Relaxed surfaces of GdTa3O9 (P21/m)

Miller indices refer to the conventional cell with roughly a = 5.3 Å, b = 7.5 Å, c = 8.2 Å, beta = 92.4°. A slab's termination, or an adsorbate's site, needn't be the most stable one. Unless it was free, the lattice is the bulk crystal's, which may come from another functional.

A (10-2) slab (6 Gd, 54 O and 18 Ta atoms), relaxed in r2SCAN:
78
Lattice="7.4847 0 0 0 13.1567 0 0 0 24.8054" pbc="T T F"
O 4.258 4.477 7.731
O 6.969 4.477 7.731
O 0.204 1.516 8.044
O 3.538 1.516 8.044
O 1.871 12.565 8.101
Gd 5.613 2.696 8.304
O 5.613 13.149 8.44
O 0.291 7.246 8.569
O 3.451 7.246 8.569
O 5.613 8.836 8.603
Ta 0.064 12.858 8.725
Ta 3.678 12.858 8.725
O 3.944 10.927 8.819
O 7.283 10.927 8.819
O 1.871 4.818 9.102
Ta 3.757 5.483 9.145
Ta 7.47 5.483 9.145
Gd 1.871 2.543 9.235
Ta 3.805 9.052 9.253
Ta 7.422 9.052 9.253
O 1.871 9.249 9.313
O 5.613 5.895 9.753
O 4.112 3.385 10.065
O 7.115 3.385 10.065
O 0.406 0.256 10.451
O 3.337 0.256 10.451
O 4.217 8.69 11.046
O 7.01 8.69 11.046
O 0.284 5.66 11.292
O 3.459 5.66 11.292
O 1.871 3.302 11.568
Ta 3.794 3.664 11.932
Ta 7.433 3.664 11.932
Gd 5.613 6.7 11.934
O 5.613 12.857 11.996
O 0.363 11.223 12.238
O 3.379 11.223 12.238
O 5.613 4.364 12.301
Ta 0 0.003 12.401
Ta 3.742 0.003 12.401
O 1.871 8.797 12.501
O 4.105 1.939 12.565
O 7.122 1.939 12.565
O 1.871 0.305 12.807
Gd 1.871 6.461 12.867
Ta 0.052 9.497 12.869
Ta 3.691 9.497 12.869
O 5.613 9.859 13.234
O 4.026 7.501 13.51
O 7.201 7.501 13.51
O 0.475 4.471 13.756
O 3.268 4.471 13.756
O 4.148 12.905 14.352
O 7.079 12.905 14.352
O 0.369 9.775 14.737
O 3.373 9.775 14.737
O 1.871 7.265 15.048
O 5.613 3.911 15.49
Ta 0.063 4.108 15.549
Ta 3.679 4.108 15.549
Gd 5.613 10.618 15.566
Ta 0.014 7.677 15.656
Ta 3.728 7.677 15.656
O 5.613 8.342 15.7
O 0.202 2.233 15.984
O 3.541 2.233 15.984
Ta 3.806 0.303 16.078
Ta 7.421 0.303 16.078
O 1.871 4.324 16.199
O 4.033 5.914 16.233
O 7.194 5.914 16.233
O 1.871 0.012 16.364
Gd 1.871 10.464 16.497
O 5.613 0.596 16.703
O 3.947 11.644 16.758
O 7.28 11.644 16.758
O 0.515 8.683 17.071
O 3.227 8.683 17.071

A (10-2) slab with H2O added as an adsorbate (6 Gd, 2 H, 55 O and 18 Ta atoms), relaxed in r2SCAN with the first 50 atoms held:
81
Lattice="7.4847 0 0 0 13.1567 0 0 0 24.8054" pbc="T T F"
O 4.258 4.477 6.481
O 6.969 4.477 6.481
O 0.204 1.516 6.794
O 3.538 1.516 6.794
O 1.871 12.565 6.851
Gd 5.613 2.696 7.054
O 5.613 13.149 7.19
O 0.291 7.246 7.319
O 3.451 7.246 7.319
O 5.613 8.836 7.353
Ta 0.064 12.858 7.475
Ta 3.678 12.858 7.475
O 3.944 10.927 7.569
O 7.283 10.927 7.569
O 1.871 4.818 7.852
Ta 3.757 5.483 7.895
Ta 7.47 5.483 7.895
Gd 1.871 2.543 7.985
Ta 3.805 9.052 8.003
Ta 7.422 9.052 8.003
O 1.871 9.249 8.063
O 5.613 5.895 8.503
O 4.112 3.385 8.815
O 7.115 3.385 8.815
O 0.406 0.256 9.201
O 3.337 0.256 9.201
O 4.217 8.69 9.796
O 7.01 8.69 9.796
O 0.284 5.66 10.042
O 3.459 5.66 10.042
O 1.871 3.302 10.318
Ta 3.794 3.664 10.682
Ta 7.433 3.664 10.682
Gd 5.613 6.7 10.684
O 5.613 12.857 10.746
O 0.363 11.223 10.988
O 3.379 11.223 10.988
O 5.613 4.364 11.051
Ta 0 0.003 11.151
Ta 3.742 0.003 11.151
O 4.105 1.939 11.315
O 7.122 1.939 11.315
O 1.871 8.797 11.251
O 1.871 0.305 11.557
Gd 1.871 6.461 11.617
Ta 0.052 9.497 11.619
Ta 3.691 9.497 11.619
O 5.613 9.859 11.984
O 4.026 7.501 12.26
O 7.201 7.501 12.26
O 0.475 4.472 12.505
O 3.268 4.472 12.505
O 4.154 12.909 13.101
O 7.073 12.91 13.101
O 0.357 9.769 13.491
O 3.385 9.769 13.49
O 1.871 7.271 13.803
O 5.614 3.907 14.246
Ta 0.064 4.113 14.298
Ta 3.679 4.112 14.298
Gd 5.613 10.618 14.291
Ta 0.014 7.685 14.404
Ta 3.728 7.684 14.403
O 5.614 8.341 14.442
O 0.216 2.239 14.733
O 3.526 2.239 14.733
Ta 3.811 0.311 14.825
Ta 7.416 0.311 14.825
O 1.871 4.339 14.95
O 4.037 5.919 14.976
O 7.19 5.919 14.976
O 1.871 13.154 15.1
Gd 1.871 10.533 15.295
O 5.613 0.63 15.447
O 3.969 11.66 15.506
O 7.257 11.659 15.505
O 0.489 8.677 15.84
O 3.253 8.679 15.838
H 1.114 9.577 17.707
H 2.628 9.596 17.722
O 1.864 10.194 17.722

A (10-2) slab with NH3 added as an adsorbate (6 Gd, 3 H, 1 N, 54 O and 18 Ta atoms), relaxed in r2SCAN with the first 50 atoms held:
82
Lattice="7.4847 0 0 0 13.1567 0 0 0 24.8054" pbc="T T F"
O 4.258 4.477 6.481
O 6.969 4.477 6.481
O 0.204 1.516 6.794
O 3.538 1.516 6.794
O 1.871 12.565 6.851
Gd 5.613 2.696 7.054
O 5.613 13.149 7.19
O 0.291 7.246 7.319
O 3.451 7.246 7.319
O 5.613 8.836 7.353
Ta 0.064 12.858 7.475
Ta 3.678 12.858 7.475
O 3.944 10.927 7.569
O 7.283 10.927 7.569
O 1.871 4.818 7.852
Ta 3.757 5.483 7.895
Ta 7.47 5.483 7.895
Gd 1.871 2.543 7.985
Ta 3.805 9.052 8.003
Ta 7.422 9.052 8.003
O 1.871 9.249 8.063
O 5.613 5.895 8.503
O 4.112 3.385 8.815
O 7.115 3.385 8.815
O 0.406 0.256 9.201
O 3.337 0.256 9.201
O 4.217 8.69 9.796
O 7.01 8.69 9.796
O 0.284 5.66 10.042
O 3.459 5.66 10.042
O 1.871 3.302 10.318
Ta 3.794 3.664 10.682
Ta 7.433 3.664 10.682
Gd 5.613 6.7 10.684
O 5.613 12.857 10.746
O 0.363 11.223 10.988
O 3.379 11.223 10.988
O 5.613 4.364 11.051
Ta 0 0.003 11.151
Ta 3.742 0.003 11.151
O 4.105 1.939 11.315
O 7.122 1.939 11.315
O 1.871 8.797 11.251
O 1.871 0.305 11.557
Gd 1.871 6.461 11.617
Ta 0.052 9.497 11.619
Ta 3.691 9.497 11.619
O 5.613 9.859 11.984
O 4.026 7.501 12.26
O 7.201 7.501 12.26
O 0.476 4.472 12.505
O 3.267 4.472 12.505
O 4.152 12.908 13.101
O 7.075 12.906 13.101
O 0.349 9.77 13.492
O 3.393 9.771 13.491
O 1.871 7.268 13.801
O 5.614 3.908 14.243
Ta 0.064 4.113 14.297
Ta 3.679 4.115 14.298
Gd 5.615 10.619 14.287
Ta 0.014 7.683 14.406
Ta 3.726 7.685 14.407
O 5.613 8.343 14.453
O 0.215 2.242 14.742
O 3.529 2.243 14.743
Ta 3.811 0.312 14.825
Ta 7.417 0.311 14.825
O 1.871 4.338 14.952
O 4.037 5.917 14.983
O 7.19 5.916 14.982
O 1.872 0.007 15.117
Gd 1.873 10.511 15.308
O 5.615 0.638 15.449
O 3.978 11.668 15.519
O 7.252 11.668 15.519
O 0.503 8.667 15.839
O 3.237 8.672 15.837
N 1.878 10.417 17.811
H 1.547 9.459 17.894
H 2.813 10.454 18.198
H 1.272 11.008 18.365

A (10-2) slab (6 Gd, 54 O and 18 Ta atoms), relaxed in HSE06+D4 with the first 50 atoms held:
78
Lattice="7.4847 0 0 0 13.1567 0 0 0 24.8054" pbc="T T F"
O 4.258 4.477 6.481
O 6.969 4.477 6.481
O 0.204 1.516 6.794
O 3.538 1.516 6.794
O 1.871 12.565 6.851
Gd 5.613 2.696 7.054
O 5.613 13.149 7.19
O 0.291 7.246 7.319
O 3.451 7.246 7.319
O 5.613 8.836 7.353
Ta 0.064 12.858 7.475
Ta 3.678 12.858 7.475
O 3.944 10.927 7.569
O 7.283 10.927 7.569
O 1.871 4.818 7.852
Ta 3.757 5.483 7.895
Ta 7.47 5.483 7.895
Gd 1.871 2.543 7.985
Ta 3.805 9.052 8.003
Ta 7.422 9.052 8.003
O 1.871 9.249 8.063
O 5.613 5.895 8.503
O 4.112 3.385 8.815
O 7.115 3.385 8.815
O 0.406 0.256 9.201
O 3.337 0.256 9.201
O 4.217 8.69 9.796
O 7.01 8.69 9.796
O 0.284 5.66 10.042
O 3.459 5.66 10.042
O 1.871 3.302 10.318
Ta 3.794 3.664 10.682
Ta 7.433 3.664 10.682
Gd 5.613 6.7 10.684
O 5.613 12.857 10.746
O 0.363 11.223 10.988
O 3.379 11.223 10.988
O 5.613 4.364 11.051
Ta 0 0.003 11.151
Ta 3.742 0.003 11.151
O 4.105 1.939 11.315
O 7.122 1.939 11.315
O 1.871 8.797 11.251
O 1.871 0.305 11.557
Gd 1.871 6.461 11.617
Ta 0.052 9.497 11.619
Ta 3.691 9.497 11.619
O 5.613 9.859 11.984
O 4.026 7.501 12.26
O 7.201 7.501 12.26
O 0.471 4.466 12.496
O 3.272 4.466 12.496
O 4.136 12.921 13.092
O 7.091 12.921 13.092
O 0.363 9.763 13.479
O 3.379 9.763 13.479
O 1.871 7.271 13.782
O 5.613 3.927 14.221
Ta 0.059 4.099 14.283
Ta 3.683 4.099 14.283
Gd 5.613 10.593 14.324
Ta 0.015 7.67 14.388
Ta 3.727 7.67 14.388
O 5.613 8.324 14.438
O 0.177 2.233 14.729
O 3.566 2.233 14.729
Ta 3.804 0.302 14.815
Ta 7.423 0.302 14.815
O 1.871 4.299 14.914
O 4.017 5.907 14.956
O 7.21 5.907 14.956
O 1.871 0.033 15.093
Gd 1.871 10.45 15.222
O 5.613 0.567 15.432
O 3.932 11.64 15.476
O 7.295 11.64 15.476
O 0.511 8.676 15.797
O 3.232 8.676 15.797

A (10-2) slab with H2O added as an adsorbate (6 Gd, 2 H, 55 O and 18 Ta atoms), relaxed in HSE06+D4 with the first 50 atoms held:
81
Lattice="7.4847 0 0 0 13.1567 0 0 0 24.8054" pbc="T T F"
O 4.258 4.477 6.481
O 6.969 4.477 6.481
O 0.204 1.516 6.794
O 3.538 1.516 6.794
O 1.871 12.565 6.851
Gd 5.613 2.696 7.054
O 5.613 13.149 7.19
O 0.291 7.246 7.319
O 3.451 7.246 7.319
O 5.613 8.836 7.353
Ta 0.064 12.858 7.475
Ta 3.678 12.858 7.475
O 3.944 10.927 7.569
O 7.283 10.927 7.569
O 1.871 4.818 7.852
Ta 3.757 5.483 7.895
Ta 7.47 5.483 7.895
Gd 1.871 2.543 7.985
Ta 3.805 9.052 8.003
Ta 7.422 9.052 8.003
O 1.871 9.249 8.063
O 5.613 5.895 8.503
O 4.112 3.385 8.815
O 7.115 3.385 8.815
O 0.406 0.256 9.201
O 3.337 0.256 9.201
O 4.217 8.69 9.796
O 7.01 8.69 9.796
O 0.284 5.66 10.042
O 3.459 5.66 10.042
O 1.871 3.302 10.318
Ta 3.794 3.664 10.682
Ta 7.433 3.664 10.682
Gd 5.613 6.7 10.684
O 5.613 12.857 10.746
O 0.363 11.223 10.988
O 3.379 11.223 10.988
O 5.613 4.364 11.051
Ta 0 0.003 11.151
Ta 3.742 0.003 11.151
O 4.105 1.939 11.315
O 7.122 1.939 11.315
O 1.871 8.797 11.251
O 1.871 0.305 11.557
Gd 1.871 6.461 11.617
Ta 0.052 9.497 11.619
Ta 3.691 9.497 11.619
O 5.613 9.859 11.984
O 4.026 7.501 12.26
O 7.201 7.501 12.26
O 0.471 4.468 12.494
O 3.272 4.468 12.494
O 4.142 12.926 13.091
O 7.085 12.927 13.09
O 0.351 9.757 13.484
O 3.391 9.759 13.483
O 1.871 7.275 13.787
O 5.614 3.924 14.22
Ta 0.06 4.104 14.282
Ta 3.683 4.105 14.282
Gd 5.615 10.594 14.296
Ta 0.014 7.675 14.388
Ta 3.727 7.676 14.388
O 5.612 8.323 14.431
O 0.193 2.24 14.731
O 3.551 2.24 14.731
Ta 3.81 0.311 14.813
Ta 7.419 0.31 14.813
O 1.871 4.317 14.913
O 4.022 5.911 14.954
O 7.205 5.91 14.954
O 1.872 0.015 15.083
Gd 1.874 10.521 15.269
O 5.614 0.603 15.427
O 3.957 11.657 15.474
O 7.272 11.656 15.471
O 0.479 8.668 15.817
O 3.254 8.668 15.816
H 1.097 9.512 17.622
H 2.608 9.546 17.693
O 1.839 10.134 17.686

A (10-2) slab with NH3 added as an adsorbate (6 Gd, 3 H, 1 N, 54 O and 18 Ta atoms), relaxed in HSE06+D4 with the first 50 atoms held:
82
Lattice="7.4847 0 0 0 13.1567 0 0 0 24.8054" pbc="T T F"
O 4.258 4.477 6.481
O 6.969 4.477 6.481
O 0.204 1.516 6.794
O 3.538 1.516 6.794
O 1.871 12.565 6.851
Gd 5.613 2.696 7.054
O 5.613 13.149 7.19
O 0.291 7.246 7.319
O 3.451 7.246 7.319
O 5.613 8.836 7.353
Ta 0.064 12.858 7.475
Ta 3.678 12.858 7.475
O 3.944 10.927 7.569
O 7.283 10.927 7.569
O 1.871 4.818 7.852
Ta 3.757 5.483 7.895
Ta 7.47 5.483 7.895
Gd 1.871 2.543 7.985
Ta 3.805 9.052 8.003
Ta 7.422 9.052 8.003
O 1.871 9.249 8.063
O 5.613 5.895 8.503
O 4.112 3.385 8.815
O 7.115 3.385 8.815
O 0.406 0.256 9.201
O 3.337 0.256 9.201
O 4.217 8.69 9.796
O 7.01 8.69 9.796
O 0.284 5.66 10.042
O 3.459 5.66 10.042
O 1.871 3.302 10.318
Ta 3.794 3.664 10.682
Ta 7.433 3.664 10.682
Gd 5.613 6.7 10.684
O 5.613 12.857 10.746
O 0.363 11.223 10.988
O 3.379 11.223 10.988
O 5.613 4.364 11.051
Ta 0 0.003 11.151
Ta 3.742 0.003 11.151
O 4.105 1.939 11.315
O 7.122 1.939 11.315
O 1.871 8.797 11.251
O 1.871 0.305 11.557
Gd 1.871 6.461 11.617
Ta 0.052 9.497 11.619
Ta 3.691 9.497 11.619
O 5.613 9.859 11.984
O 4.026 7.501 12.26
O 7.201 7.501 12.26
O 0.472 4.468 12.494
O 3.271 4.468 12.495
O 4.14 12.924 13.092
O 7.086 12.921 13.091
O 0.343 9.758 13.485
O 3.4 9.76 13.483
O 1.871 7.274 13.784
O 5.614 3.921 14.221
Ta 0.06 4.105 14.281
Ta 3.683 4.107 14.282
Gd 5.614 10.595 14.291
Ta 0.015 7.676 14.388
Ta 3.726 7.677 14.388
O 5.613 8.325 14.439
O 0.192 2.241 14.735
O 3.551 2.242 14.738
Ta 3.809 0.311 14.813
Ta 7.419 0.31 14.812
O 1.871 4.315 14.915
O 4.022 5.909 14.957
O 7.204 5.908 14.955
O 1.872 0.024 15.099
Gd 1.874 10.499 15.284
O 5.615 0.612 15.429
O 3.965 11.665 15.485
O 7.264 11.665 15.486
O 0.495 8.663 15.815
O 3.243 8.669 15.81
N 1.856 10.393 17.782
H 1.319 9.535 17.868
H 2.79 10.204 18.123
H 1.43 11.098 18.367
